Relaxed structures: amorphous SiO2/HfO2 with an oxide layer of 75% In and 25% Y

Each slab has the added oxide between SiO2 below and HfO2 above. Learned potentials melted, quenched and relaxed it. DFT then relaxed only its middle, for up to 12 steps.

A slab (Hf24In6O108Si24Y2), relaxed in r2SCAN:
164
Lattice="10.5 0 0 0 10.5 0 0 0 29" pbc="T T F"
O 7.549 8.555 5.125
O 9.002 6.321 5.306
O 10.416 8.448 5.261
O 5.518 10.246 5.469
O 6.22 2.295 5.656
Si 8.935 7.883 5.666
O 3.552 1.296 5.766
O 8.865 1.651 5.849
O 2.024 6.709 5.918
O 2.268 9.375 5.878
O 0.997 1.225 5.995
Si 5.123 1.172 6.146
O 8.237 4.099 6.116
O 0.493 4.634 6.064
Si 1.264 8.144 6.165
Si 6.49 9.203 6.204
Si 9.44 5.14 6.334
Si 2.34 0.419 6.4
Si 7.66 2.62 6.368
Si 10.136 1.412 6.819
Si 1.809 5.321 6.785
O 3.163 4.462 7.087
O 5.609 8.139 7.059
O 8.773 8.165 7.274
O 7.305 10.165 7.252
O 9.89 0.076 7.698
O 0.75 8.021 7.714
O 5.156 1.197 7.784
O 10.246 2.674 7.848
O 9.471 5.821 7.812
O 2.434 0.303 8.01
O 7.465 2.416 7.972
Si 8.641 9.618 7.976
O 1.423 5.681 8.338
O 5.323 3.706 8.485
Si 4.047 4.688 8.479
O 4.529 6.225 8.491
Si 0.167 6.698 8.511
Si 5.025 7.752 8.535
Si 6.013 2.256 8.681
O 3.753 8.69 8.951
Si 0.009 2.893 9.416
Si 2.865 9.971 9.385
O 8.437 9.392 9.547
O 6.168 8.02 9.625
O 1.547 2.571 9.795
O 3.238 4.554 9.844
O 10.353 6.929 10.018
O 5.941 1.861 10.23
O 1.604 9.516 10.316
O 3.772 0.406 10.368
O 9.527 3.392 10.459
Si 7.336 8.667 10.541
Si 2.475 3.513 10.762
Si 4.699 1.416 11.195
O 8.044 7.377 11.243
Si 9.595 7.039 11.431
O 3.707 2.74 11.512
O 6.87 9.749 11.593
O 1.565 4.316 11.792
Si 1.085 9.375 11.884
O 10.332 8.322 12.087
O 9.754 5.617 12.195
O 0.518 0.381 12.251
O 5.255 1.16 12.662
Si 0.252 4.475 12.761
O 2.215 8.779 12.872
O 10.403 2.918 13.261
Hf 6.782 0.074 13.43
Si 10.215 1.208 13.425
In 4.835 3.886 13.381
O 8.682 0.759 13.51
O 6.838 3.82 13.549
O 3.886 5.633 13.935
In 2.189 6.994 13.972
O 0.88 5.163 14.114
O 6.165 8.867 14.133
O 3.483 2.822 14.435
O 0.57 0.994 14.794
Si 7.359 4.15 15.073
Y 1.494 3.162 15.239
O 8.495 5.338 15.165
O 0.613 7.88 15.178
O 6.083 0.582 15.428
O 3.479 7.67 15.522
O 3.484 10.221 15.638
In 1.475 9.749 15.726
O 5.94 4.651 15.824
Hf 5.123 9.032 15.769
In 4.324 1.655 15.928
O 7.827 2.885 15.942
Hf 4.264 5.892 16.038
Hf 9.663 6.731 16.003
O 2.419 4.868 16.504
O 5.767 7.288 16.575
O 2.411 1.895 16.669
O 8.493 8.083 16.665
Y 7.265 1.318 17.379
O 5.306 2.478 17.692
O 10.443 6.018 17.698
O 0.874 10.08 17.679
O 5.936 9.659 17.78
O 0.278 2.837 17.934
O 4.633 5.527 18.003
In 6.455 4.426 18.064
Hf 7.083 7.839 18.119
Hf 1.49 4.578 18.313
Hf 1.706 1.283 18.393
O 7.754 5.972 18.553
O 8.832 0.73 18.738
O 7.809 3.074 18.785
O 3.485 8.245 19.005
O 2.651 3.107 19.141
O 3.429 0.659 19.156
O 8.523 8.217 19.425
In 10.03 9.652 19.402
Hf 9.509 2.55 19.531
O 2.304 5.808 19.506
Hf 4.729 9.667 19.529
Hf 4.506 2.525 19.616
Hf 9.597 6.422 19.593
Hf 4.09 6.469 19.642
O 10.464 4.478 19.952
O 5.817 7.87 19.979
O 0.505 1.044 20.08
O 5.762 0.956 20.101
O 5.452 4.326 20.058
O 0.428 7.841 20.071
O 4.432 2.682 21.715
O 9.684 2.685 21.705
O 4.434 6.179 21.714
O 9.685 6.178 21.704
O 4.437 9.679 21.713
O 9.688 9.677 21.704
O 1.712 2.674 21.907
O 6.959 2.678 21.91
O 1.712 6.173 21.909
O 6.961 6.176 21.91
O 1.715 9.674 21.904
O 6.962 9.676 21.905
Hf 0.602 0.923 22.189
Hf 5.849 0.926 22.198
Hf 0.599 4.424 22.192
Hf 5.847 4.428 22.2
Hf 0.602 7.923 22.189
Hf 5.85 7.927 22.198
Hf 3.183 2.673 23.299
Hf 8.437 2.677 23.292
Hf 3.184 6.173 23.299
Hf 8.438 6.175 23.293
Hf 3.184 9.673 23.296
Hf 8.438 9.675 23.29
O 2.038 0.921 23.72
O 4.48 0.926 23.67
O 7.293 0.926 23.72
O 9.732 0.929 23.659
O 2.037 4.421 23.722
O 4.478 4.428 23.673
O 7.29 4.426 23.723
O 9.731 4.429 23.666
O 2.038 7.925 23.72
O 4.48 7.926 23.67
O 7.292 7.928 23.721
O 9.732 7.925 23.661

A slab (Hf24In6O108Si24Y2), relaxed in r2SCAN:
164
Lattice="10.5 0 0 0 10.5 0 0 0 29" pbc="T T F"
O 6.747 2.186 5.437
O 5.884 4.93 5.351
O 7.482 9.965 5.503
O 4.007 6.961 5.636
O 6.456 7.503 5.649
O 4.28 2.982 5.8
O 2.08 8.963 5.843
O 2.395 1.121 5.919
Si 5.82 3.424 6.007
O 1.711 3.65 6.003
O 1.597 6.34 5.973
Si 5.43 6.338 6.079
Si 7.099 0.85 6.304
Si 2.645 7.499 6.325
Si 7.484 8.54 6.315
Si 2.865 2.581 6.44
O 9.919 5.189 6.422
O 8.898 7.745 6.362
Si 1.023 4.974 6.614
Si 1.762 10.338 6.674
O 0.201 0.15 7.003
O 5.765 0.5 7.203
O 8.332 1.097 7.323
Si 9.241 6.435 7.252
O 6.34 3.605 7.548
O 5.428 6.012 7.694
O 7.943 5.783 7.943
O 2.886 7.628 7.93
O 7.07 8.876 7.863
O 3.097 2.569 8.039
Si 9.657 0.679 8.134
O 2.472 10.2 8.118
O 1.308 4.886 8.216
Si 6.574 5.019 8.331
O 10.321 6.966 8.373
Si 6.027 9.979 8.454
O 10.076 2.051 8.928
Si 3.154 8.936 8.851
O 4.735 9.194 8.982
Si 0.44 5.75 9.274
O 9.53 10.139 9.362
Si 2.931 2.935 9.638
O 6.652 0.152 9.794
O 9.88 4.649 9.821
O 6.642 4.734 9.879
Si 10.324 3.09 10.11
O 3.619 4.358 10.098
O 1.425 3.031 10.32
O 2.637 8.558 10.35
O 3.745 1.819 10.438
O 1.319 6.229 10.507
O 1.103 0.171 10.934
Si 10.194 9.924 10.855
In 7.167 3.323 11.148
O 9.938 8.352 11.166
O 9.265 2.76 11.32
Si 2.258 7.263 11.255
Si 6.276 0.073 11.388
Si 3.839 4.813 11.644
O 3.682 6.497 11.62
O 4.737 10.097 11.593
In 2.894 0.573 11.752
O 6.781 1.501 12.003
O 5.399 4.464 12.089
O 9.368 0.032 12.196
O 6.851 9.277 12.262
O 1.634 7.771 12.645
O 2.921 4.17 12.768
In 8.691 8.575 12.781
O 7.755 4.52 13.026
Y 4.754 8.45 13.128
In 9.192 1.762 13.231
Si 6.188 4.94 13.463
O 3.29 0.051 13.699
O 5.884 6.493 13.714
O 10.491 3.215 13.966
O 9.072 6.971 14.078
Hf 9.492 4.924 14.191
Si 1.662 7.274 14.229
O 0.965 5.774 14.379
O 3.232 7.431 14.502
O 5.672 4.092 14.701
O 7.938 1.431 14.834
Y 2.262 3.917 14.804
O 0.641 8.251 15.049
O 5.732 8.748 14.996
O 8.707 9.237 15.01
Si 3.719 0.565 15.191
O 5.317 1.046 15.208
Si 9.578 7.909 15.405
Hf 6.923 10.205 15.551
O 2.874 1.91 15.655
In 4.916 6.78 15.732
In 6.686 2.755 15.814
O 8.589 4.572 15.82
O 3.442 5.209 16.043
O 3.443 9.825 16.161
O 9.313 7.13 16.767
O 6.518 6.85 17.212
O 6.831 0.117 17.385
O 1.406 3.799 17.421
O 6.792 3.872 17.499
O 4.031 7.351 17.544
Hf 8.007 5.58 17.556
O 1.387 0.256 17.662
O 1.598 7.303 17.706
Hf 2.601 1.983 17.794
Hf 2.859 9.098 17.945
Hf 2.896 5.514 17.998
O 3.921 3.493 18.188
O 4.025 0.753 18.318
O 9.665 2.052 18.841
O 9.603 5.465 18.807
O 9.629 9.045 18.852
Hf 5.766 0.136 19.119
Hf 0.068 0.257 19.146
Hf 0.224 3.715 19.116
Hf 5.553 7.341 19.07
Hf 0.168 7.376 19.059
Hf 5.611 3.865 19.162
O 4.403 5.631 19.339
O 4.366 9.015 19.283
O 6.946 5.544 19.487
O 6.449 2.028 19.601
O 1.635 2.116 19.599
O 1.564 5.43 19.599
O 6.832 8.921 19.616
O 1.561 9.033 19.624
O 0.398 0.274 21.232
O 5.649 0.272 21.234
O 0.394 3.762 21.242
O 5.645 3.761 21.236
O 0.397 7.26 21.231
O 5.648 7.262 21.229
O 2.923 0.265 21.422
O 8.173 0.268 21.43
O 2.919 3.76 21.436
O 8.17 3.765 21.439
O 2.919 7.258 21.42
O 8.17 7.266 21.427
Hf 1.803 2.012 21.721
Hf 7.055 2.015 21.724
Hf 1.802 5.509 21.721
Hf 7.055 5.514 21.718
Hf 1.807 9.012 21.709
Hf 7.057 9.016 21.717
Hf 4.389 0.261 22.813
Hf 9.642 0.265 22.816
Hf 4.39 3.759 22.818
Hf 9.639 3.764 22.825
Hf 4.388 7.259 22.808
Hf 9.639 7.265 22.814
O 0.431 2.011 23.195
O 3.239 2.007 23.247
O 5.679 2.013 23.193
O 0.429 5.516 23.192
O 3.24 5.514 23.244
O 5.678 5.513 23.185
O 8.489 5.519 23.246
O 0.43 9.016 23.176
O 3.24 9.009 23.234
O 5.678 9.012 23.18
O 8.492 9.015 23.245
O 8.491 2.014 23.252

A slab (Hf24In6O108Si24Y2), relaxed in r2SCAN:
164
Lattice="10.5 0 0 0 10.5 0 0 0 29" pbc="T T F"
O 0.84 8.941 5.142
O 9.098 7.178 5.384
O 3.725 9.862 5.405
O 5.346 7.885 5.461
O 8.989 4.465 5.647
O 6.382 10.398 5.596
O 1.665 0.791 5.709
O 8.192 1.866 5.802
O 4.191 5.452 5.837
Si 2.143 9.735 5.846
O 2.261 3.598 5.873
O 6.791 5.821 5.862
Si 9.937 8.491 5.921
Si 5.168 9.394 6.029
O 8.937 9.77 6.011
Si 8.383 5.905 6.131
Si 7.77 0.373 6.31
Si 5.375 6.476 6.26
Si 1.586 2.216 6.471
Si 9.028 3.075 6.498
O 0.037 2.566 6.677
Si 2.922 4.879 6.665
O 1.899 6.135 6.904
O 2.336 8.826 7.207
O 10.449 7.977 7.375
Si 1.474 7.513 7.684
O 5.347 9.317 7.657
O 8.534 5.994 7.756
O 7.542 0.557 7.905
O 2.355 1.893 7.857
O 5.153 6.781 7.857
O 8.458 3.424 7.996
O 3.437 4.273 8.096
Si 5.214 8.133 8.772
Si 2.932 2.97 8.911
Si 8.52 4.809 8.867
O 1.627 7.509 9.285
Si 7.948 0.286 9.421
O 9.518 10.461 9.483
O 3.912 8.624 9.566
O 1.663 3.655 9.662
O 7.146 4.91 9.697
O 1.619 10.217 9.765
O 9.772 4.546 9.857
O 6.327 7.921 9.889
Si 2.39 8.773 9.992
O 3.885 2.471 10.107
Si 0.265 0.353 10.468
O 7.029 0.404 10.627
Si 0.39 3.603 10.64
O 0.118 1.945 10.705
Si 6.736 4.572 11.214
O 5.955 3.175 11.396
Si 6.427 7.472 11.443
Si 4.399 2.734 11.647
O 2.415 8.527 11.579
O 5.79 5.897 11.651
O 7.952 7.532 11.809
O 0.171 9.994 11.864
O 0.653 4.174 12.101
O 8.05 4.555 12.124
O 4.01 1.34 12.43
O 5.48 8.287 12.48
O 3.903 3.942 12.618
Si 1.3 9.048 12.599
O 0.552 7.79 13.228
In 0.813 5.521 13.601
Y 8.882 7.969 13.618
O 2.119 10.096 13.614
Si 8.116 4.737 13.745
Hf 4.64 5.471 13.72
Si 3.51 0.582 13.774
O 2.719 6.18 13.902
O 9.277 5.869 14.086
Si 5.432 8.653 14.079
O 6.636 5.229 14.217
O 8.64 3.36 14.333
O 4.66 10.066 14.266
O 6.957 8.749 14.643
O 4.626 7.44 14.784
O 9.678 9.572 14.844
O 2.973 1.548 14.934
O 4.27 4.837 15.599
In 1.041 10.264 15.573
O 1.496 4.984 15.894
In 2.901 3.266 16.02
Hf 2.855 6.719 15.97
In 8.078 10.022 15.984
O 7.065 1.282 16.086
O 0.183 1.555 16.11
In 8.699 2.575 16.133
O 1.588 8.287 16.077
O 4.49 2.855 17.501
O 4.313 6.868 17.463
Y 5.733 4.939 17.624
O 7.196 3.232 17.7
O 9.82 10.016 17.693
O 4.641 10.193 17.744
O 9.813 3.272 17.778
O 9.904 6.638 17.763
O 7.075 6.715 17.765
O 7.173 9.911 17.831
O 1.822 10.295 17.798
O 1.867 3.115 17.86
O 1.9 6.557 17.886
Hf 5.849 1.338 17.964
Hf 0.563 8.328 18.123
In 5.751 8.35 18.139
Hf 0.505 1.411 18.179
Hf 0.543 4.94 18.162
O 4.291 4.884 19.295
Hf 8.377 6.634 19.314
Hf 3.255 10.182 19.31
Hf 3.272 3.098 19.38
Hf 8.359 3.255 19.38
Hf 3.253 6.646 19.397
Hf 8.47 10.046 19.402
O 9.512 1.389 19.504
O 4.368 1.408 19.584
O 9.588 4.922 19.601
O 9.6 8.358 19.586
O 7.008 1.389 19.677
O 1.774 8.404 19.737
O 4.268 8.385 19.65
O 1.812 1.422 19.813
O 1.777 4.874 19.808
O 7.057 4.888 19.781
O 7.096 8.381 19.87
O 2.935 3.139 21.472
O 8.183 3.15 21.464
O 2.937 6.645 21.471
O 8.187 6.636 21.464
O 2.933 10.142 21.472
O 8.181 10.138 21.463
O 0.409 3.144 21.658
O 5.657 3.144 21.659
O 0.412 6.644 21.663
O 5.66 6.642 21.656
O 0.407 10.143 21.658
O 5.656 10.144 21.659
Hf 6.773 1.393 21.947
Hf 6.78 4.893 21.949
Hf 6.775 8.393 21.946
Hf 1.526 1.393 21.954
Hf 1.529 4.893 21.954
Hf 1.528 8.394 21.956
Hf 9.441 3.142 23.048
Hf 9.441 6.64 23.05
Hf 9.44 10.141 23.047
Hf 4.194 3.141 23.054
Hf 4.197 6.641 23.052
Hf 4.191 10.141 23.055
O 2.9 1.391 23.426
O 8.15 1.394 23.412
O 2.905 4.894 23.424
O 8.153 4.895 23.425
O 2.903 8.394 23.427
O 8.151 8.39 23.416
O 0.09 1.392 23.476
O 5.343 1.393 23.479
O 0.094 4.891 23.478
O 5.347 4.892 23.477
O 0.092 8.394 23.479
O 5.345 8.391 23.475

A slab (Hf24In6O108Si24Y2), relaxed in r2SCAN:
164
Lattice="10.5 0 0 0 10.5 0 0 0 29" pbc="T T F"
O 9.739 0.756 5.116
O 1.187 9.284 5.246
O 9.006 8.667 5.444
O 8.738 3.546 5.543
O 8.251 6.157 5.528
Si 10.173 9.781 5.702
O 3.973 8.956 5.845
O 2.245 6.961 5.903
O 6.047 0.08 5.961
Si 9.345 2.083 6.027
O 5.645 2.652 6.053
O 3.972 4.904 6.052
O 6.487 8.022 6.114
Si 2.411 8.58 6.118
Si 8.047 7.609 6.241
Si 8.325 4.835 6.465
Si 5.438 9.182 6.521
O 3.032 2.526 6.571
O 0.265 2.458 6.693
Si 4.377 3.445 6.684
Si 6.451 1.424 6.765
Si 2.793 5.747 6.831
O 8.058 1.578 6.887
Si 1.647 2.975 7.325
O 1.712 4.614 7.303
O 6.914 4.845 7.312
O 10.213 9.863 7.323
O 9.506 5.06 7.577
O 2.159 9.079 7.654
O 8.411 7.379 7.85
O 3.34 6.514 8.144
O 4.755 3.789 8.245
O 0.404 7.352 8.247
O 5.422 9.258 8.164
O 5.941 1.275 8.298
Si 0.667 8.96 8.267
Si 9.608 6.411 8.476
Si 6.05 4.673 8.693
O 1.731 2.239 8.755
Si 5.907 10.425 9.147
O 5.455 5.978 9.454
Si 3.932 6.531 9.665
O 7.418 10.237 9.675
O 8.832 2.037 9.828
O 6.949 3.949 9.819
O 0.484 9.411 9.772
O 9.555 6.027 10.04
Si 1.419 2.461 10.307
O 0.559 3.826 10.265
O 3.967 7.986 10.383
O 4.934 10.41 10.422
Si 8.169 0.759 10.656
Si 7.95 3.105 10.734
O 3.017 5.673 10.731
O 0.673 1.202 10.91
Si 10.176 4.906 11.047
Si 0.233 10.191 11.155
O 2.664 2.597 11.346
Si 4.883 9.011 11.255
O 6.35 8.418 11.546
O 9.15 10.33 11.521
O 7.264 1.837 11.569
O 8.866 4.119 11.629
O 0.705 5.599 12.099
Si 2.346 5.65 12.222
O 0.924 9.429 12.328
O 4.232 9.42 12.698
Si 2.526 2.763 12.962
O 2.926 4.376 13.108
O 2.78 6.81 13.253
In 6.69 7.524 13.308
In 2.302 8.79 13.532
O 1.076 2.533 13.589
O 5.742 5.901 13.717
O 3.595 1.803 13.775
In 5.237 10.109 14.447
O 7.125 9.158 14.547
Y 4.062 5.567 15.018
O 0.748 8.993 15.169
O 3.574 9.111 15.176
O 9.314 3.804 15.27
Si 3.671 2.033 15.434
In 0.233 2.34 15.446
O 3.774 3.584 15.674
In 9.15 9.284 15.684
O 5.059 1.166 15.805
O 9.439 0.79 16.085
O 2.301 1.403 16.113
In 7.624 4.154 16.181
O 5.959 5.366 16.385
O 2.808 6.858 16.511
O 8.985 7.473 16.571
Hf 2.122 8.768 16.562
O 7.668 2.49 17.736
O 0.485 2.479 17.801
O 3.315 9.907 17.874
Y 5.924 1.147 18.041
O 0.905 7.808 17.993
O 7.782 10.263 17.973
O 0.585 10.359 18.048
O 7.877 5.088 18.091
Hf 9.343 1.156 18.193
O 3.998 2.104 18.197
O 3.989 4.954 18.243
O 0.588 5.302 18.193
Hf 2.182 1.255 18.274
Hf 5.824 6.085 18.268
Hf 9.387 6.561 18.251
Hf 2.424 6.353 18.538
O 4.421 7.481 18.651
O 7.176 7.5 18.726
Hf 7.655 3.729 19.648
Hf 0.502 3.84 19.604
Hf 0.64 9.071 19.65
Hf 7.713 9.132 19.634
O 9.328 2.579 19.747
Hf 4.057 3.566 19.658
O 9.456 7.934 19.719
Hf 3.909 9.107 19.656
O 2.168 2.627 19.797
O 5.938 2.596 19.75
O 5.789 10.077 19.89
O 2.312 7.856 20.004
O 9.375 10.446 20.045
O 5.93 5.129 20.056
O 9.331 5.141 20.143
O 2.309 10.47 20.106
O 2.302 5.087 20.159
O 0.567 3.981 21.761
O 4.091 3.982 21.764
O 7.579 3.979 21.767
O 0.581 9.232 21.759
O 4.101 9.233 21.757
O 7.591 9.23 21.762
O 0.582 1.259 21.952
O 4.087 1.26 21.95
O 7.585 1.26 21.959
O 0.584 6.507 21.959
O 4.089 6.508 21.96
O 7.585 6.51 21.965
Hf 2.335 0.15 22.237
Hf 5.838 0.146 22.241
Hf 9.333 0.145 22.243
Hf 2.334 5.401 22.244
Hf 9.331 5.394 22.25
Hf 5.837 5.395 22.253
Hf 0.578 2.732 23.344
Hf 4.083 2.731 23.345
Hf 0.587 7.984 23.345
Hf 4.092 7.986 23.345
Hf 7.581 2.732 23.352
Hf 7.59 7.986 23.352
O 2.326 4.031 23.711
O 5.831 4.029 23.73
O 9.325 4.029 23.728
O 2.342 9.284 23.708
O 5.842 9.282 23.72
O 9.338 9.281 23.722
O 2.332 1.591 23.762
O 5.829 1.586 23.768
O 9.334 1.586 23.77
O 2.338 6.844 23.768
O 5.837 6.84 23.776
O 9.34 6.839 23.774

A slab (Hf24In6O108Si24Y2), relaxed in r2SCAN:
164
Lattice="10.5 0 0 0 10.5 0 0 0 29" pbc="T T F"
O 8.508 2.124 5.447
O 0.157 7.94 5.415
O 2.84 7.321 5.497
O 8 7.351 5.458
O 0.565 1.267 5.602
O 2.162 9.77 5.611
O 5.884 2.443 5.687
O 5.411 6.386 5.662
O 3.276 1.653 5.818
O 7.429 4.682 5.815
O 9.048 9.944 5.813
Si 1.643 8.293 5.994
Si 9.534 1 6.08
Si 7.337 3.072 6.121
Si 6.974 6.236 6.134
Si 9.2 8.319 6.064
Si 1.981 0.748 6.227
Si 3.934 6.487 6.356
Si 4.66 1.943 6.636
O 3.195 5.057 6.582
O 4.979 0.571 7.452
O 1.437 8.235 7.591
O 9.583 1.3 7.684
O 7.467 2.858 7.729
O 4.41 3.12 7.726
O 7.012 6.582 7.735
O 9.196 7.953 7.667
O 4.149 7.168 7.798
O 1.915 0.639 7.872
Si 3.121 4.091 7.869
O 1.792 3.168 8.001
O 7.395 0.229 8.299
Si 8.22 1.629 8.487
Si 5.835 0.018 8.705
Si 8.152 7.243 8.695
Si 1.863 1.843 8.964
O 5.529 8.971 9.031
O 3.136 5.003 9.178
Si 4.193 8.044 9.155
Si 1.33 8.704 9.161
O 2.922 9.02 9.43
O 0.186 9.831 9.389
O 5.667 0.984 9.966
O 8.745 1.532 9.98
O 0.68 1.745 10.038
O 3.139 1.989 9.981
O 8.23 6.951 10.185
O 0.942 7.538 10.245
Si 10.083 0.584 10.284
O 4.284 7.003 10.383
Si 3.59 5.537 10.624
O 6.922 3.113 11.136
Si 6.253 1.678 11.308
O 4.55 4.546 11.364
O 2.257 5.702 11.547
Si 3.168 1.813 11.625
Si 1.195 6.935 11.747
O 9.759 10.483 11.697
In 6.419 4.94 11.888
O 2.667 0.321 11.962
O 7.219 0.617 12.044
O 4.801 1.814 12.187
O 2.309 2.901 12.418
O 10.444 6.082 12.384
O 6.439 6.913 12.601
O 1.839 7.973 12.822
Si 8.565 0.11 12.873
In 0.961 4.189 13.116
O 4.82 8.826 13.43
O 8.68 9.119 13.441
Y 8.616 7.029 13.463
Hf 3.032 9.588 13.456
O 7.601 4.801 13.586
O 9.29 1.343 13.678
Si 5.613 7.48 13.916
In 5.356 1.502 14.368
O 6.907 0.274 14.457
O 4.508 6.466 14.539
O 3.528 0.659 14.723
O 5.354 3.6 14.674
O 1.569 5.285 14.687
O 10.323 3.38 14.899
Si 6.933 4.145 14.904
O 6.873 7.655 14.985
Si 9.212 2.151 15.066
In 2.614 6.987 15.104
O 7.714 2.786 15.226
O 2.519 9.016 15.339
O 9.385 6.21 15.473
O 6.892 5.086 16.166
O 9.264 1.167 16.346
Hf 0.302 5.027 16.319
In 7.303 10.193 16.289
In 4.226 3.656 16.492
Hf 7.717 6.806 16.689
Hf 3.52 10.364 16.707
O 4.893 1.62 16.776
O 1.652 6.54 16.928
O 5.244 9.316 16.852
O 2.23 3.816 16.98
O 8.488 8.731 17.06
O 9.567 3.876 17.596
O 2.246 1.072 17.806
O 6.035 6.929 17.925
O 2.469 8.949 18.038
O 5.543 3.839 18.094
O 9.235 6.608 18.163
O 7.03 0.273 18.312
Y 9.195 1.672 18.473
Hf 5.62 1.797 18.788
Hf 2.222 6.917 18.807
Hf 5.629 8.925 18.844
Hf 9.278 8.586 18.926
O 10.357 10.338 18.902
O 4.389 0.055 19.034
Hf 2.178 3.598 19.006
O 3.46 5.281 19.001
O 0.883 5.285 19.166
Hf 1.854 10.34 19.24
Hf 9.326 4.911 19.283
Hf 5.573 5.489 19.258
O 7.441 2.486 19.572
O 0.481 2.577 19.591
O 3.842 2.575 19.617
O 4.129 7.672 19.597
O 0.592 7.911 19.621
O 7.443 8.274 19.638
O 7.465 5.365 19.684
O 2.217 3.954 21.203
O 5.714 3.96 21.201
O 9.215 3.954 21.199
O 2.218 9.202 21.203
O 5.715 9.209 21.199
O 9.212 9.205 21.2
O 2.215 1.425 21.395
O 5.714 1.432 21.393
O 9.216 1.428 21.395
O 2.215 6.675 21.397
O 5.715 6.682 21.4
O 9.215 6.677 21.39
Hf 0.466 2.542 21.685
Hf 3.964 2.545 21.684
Hf 7.465 2.546 21.682
Hf 0.465 7.791 21.682
Hf 3.963 7.794 21.687
Hf 7.465 7.796 21.683
Hf 2.214 5.205 22.788
Hf 5.714 5.209 22.788
Hf 9.214 5.208 22.782
Hf 2.214 10.455 22.787
Hf 5.714 10.459 22.783
Hf 9.213 10.457 22.785
O 0.464 1.103 23.214
O 3.964 1.105 23.211
O 7.463 1.106 23.208
O 0.464 3.912 23.156
O 3.966 3.913 23.159
O 7.465 3.914 23.156
O 0.462 6.354 23.211
O 3.962 6.354 23.215
O 7.468 6.356 23.21
O 0.463 9.161 23.153
O 3.966 9.163 23.16
O 7.465 9.164 23.158

A slab (Hf24In6O108Si24Y2), relaxed in r2SCAN:
164
Lattice="10.5 0 0 0 10.5 0 0 0 29" pbc="T T F"
O 2.934 7.616 5.163
O 2.021 5.082 5.317
O 2.283 10.496 5.531
O 10.009 3.853 5.682
O 4.697 5.555 5.721
Si 3.159 6.142 5.847
O 1.854 2.555 5.937
O 7.084 4.106 5.938
Si 2.674 8.983 6.045
Si 1.091 3.98 6.115
O 6.705 0.15 6.296
Si 2.622 1.268 6.515
O 4.266 1.364 6.503
Si 8.585 3.684 6.528
O 9.384 10.019 6.492
Si 6.032 5.204 6.611
O 4.204 9.258 6.622
Si 5.177 0.056 6.902
O 8.49 2.088 6.872
O 6.965 6.523 6.865
O 1.292 8.655 6.877
Si 8.154 0.487 7.023
O 9.471 7.399 7.095
Si 10.236 8.835 7.288
O 2.877 6.383 7.434
O 1.141 4.42 7.681
O 8.774 4.814 7.709
Si 8.352 6.4 7.727
O 2.164 1.002 8.075
O 5.543 4.683 8.085
Si 2.068 5.465 8.498
O 5.476 10.496 8.465
O 8.065 0.122 8.601
O 10.206 9.215 8.868
O 3.131 4.365 9.086
O 7.888 6.766 9.21
Si 4.621 4.886 9.397
Si 2.512 1.201 9.653
O 1.65 6.469 9.704
Si 9.043 9.977 9.735
Si 5.504 0.722 9.921
O 4.064 1.516 9.945
O 6.607 1.956 10.047
O 4.287 6.354 10.04
O 1.512 2.371 10.099
O 5.296 4.154 10.611
O 2.112 10.47 10.613
Si 7.959 7.307 10.716
O 8.419 8.836 10.683
O 9.423 0.601 10.826
Si 2.895 6.783 10.76
Si 6.486 3.212 11.056
O 10.423 3.973 11.136
O 3.333 8.32 11.068
O 5.786 10.179 11.089
O 7.804 4.174 11.224
O 9.263 6.396 11.31
Si 1.019 2.843 11.539
O 6.693 7.138 11.64
Si 9.185 4.759 11.802
Si 2.444 9.506 11.861
O 2.32 6.235 12.175
In 5.318 8.549 12.225
Si 9.497 0.91 12.427
O 2.288 3.393 12.363
O 1.063 8.882 12.372
O 0.43 1.688 12.531
O 5.977 2.696 12.505
In 0.351 6.987 12.658
O 8.468 2.128 12.845
O 3.59 9.937 12.947
O 9.634 5.053 13.323
O 9.176 10.264 13.492
Si 7.088 2.452 13.647
Si 2.743 3.337 13.906
O 4.803 7.446 13.943
O 3.857 4.542 14.039
In 3.031 6.488 14.324
O 3.328 1.955 14.507
O 7.331 3.819 14.462
O 6.54 1.243 14.56
O 1.041 6.848 14.575
In 4.567 0.255 14.717
O 1.494 3.596 14.946
O 6.46 9.284 14.937
In 5.609 4.702 15.209
Y 9.754 3.891 15.27
Hf 8.147 10.451 15.27
O 9.069 1.816 15.734
O 6.735 6.266 15.976
Hf 5.435 7.88 15.965
O 3.789 9.208 16.011
O 9.254 8.962 16.247
O 4 6.295 16.255
In 0.043 7.339 16.28
O 9.358 5.674 16.526
Y 2.501 2.354 16.658
O 4.581 3.658 16.719
O 4.48 1.08 16.77
O 7.591 0.299 17.225
O 7.309 3.555 17.295
O 10.329 3.398 17.593
O 1.587 7.339 17.572
Hf 7.731 5.563 17.729
Hf 8.795 2.099 17.83
O 2.06 0.509 17.909
Hf 5.679 2.29 17.941
O 2.248 4.118 17.892
O 5.469 8.7 17.921
Hf 3.938 5.228 18.041
Hf 3.786 9.948 17.966
O 9.979 0.547 18.138
Hf 8.797 9.405 18.253
O 5.789 6.104 18.361
O 8.02 7.495 18.378
O 4.788 0.816 19.227
O 4.992 3.683 19.213
O 7.245 1.829 19.255
Hf 0.867 3.962 19.368
O 0.07 9.036 19.363
Hf 1.272 7.412 19.49
Hf 6.294 7.757 19.541
Hf 0.865 0.642 19.597
O 2.88 5.914 19.663
O 3.122 8.945 19.715
O 7.862 5.057 19.837
O 0.055 5.791 19.829
O 7.527 9.665 19.817
O 2.142 2.317 19.854
O 10.013 2.363 19.921
Hf 6.238 0.6 20.69
Hf 6.193 4.366 20.801
O 5.276 6.365 20.817
O 7.667 7.502 21.121
O 2.089 0.341 21.316
O 5.616 9.033 21.317
O 10.1 0.316 21.439
O 1.724 4.197 21.441
O 1.943 7.457 21.456
Hf 3.3 2.205 21.578
O 6.913 2.695 21.566
Hf 8.906 2.062 21.73
O 4.348 4.023 21.73
Hf 8.939 5.885 21.695
O 9.986 7.675 21.693
Hf 3.243 5.818 21.755
Hf 3.531 9.242 21.764
O 9.595 3.981 21.935
O 4.527 0.666 22.002
O 7.599 0.478 22.099
Hf 8.602 9.184 22.101
O 7.03 5.397 22.475
Hf 6.157 7.261 22.554
O 4.161 7.408 22.816
Hf 0.907 0.415 23.029
Hf 0.731 4.03 23.135
O 2.119 2.247 23.241
Hf 0.846 7.568 23.154
O 10.115 2.065 23.422
O 2.2 9.293 23.394
O 2.112 5.672 23.464
O 10.136 5.856 23.476
O 7.432 8.388 23.506
O 10.173 9.325 23.579
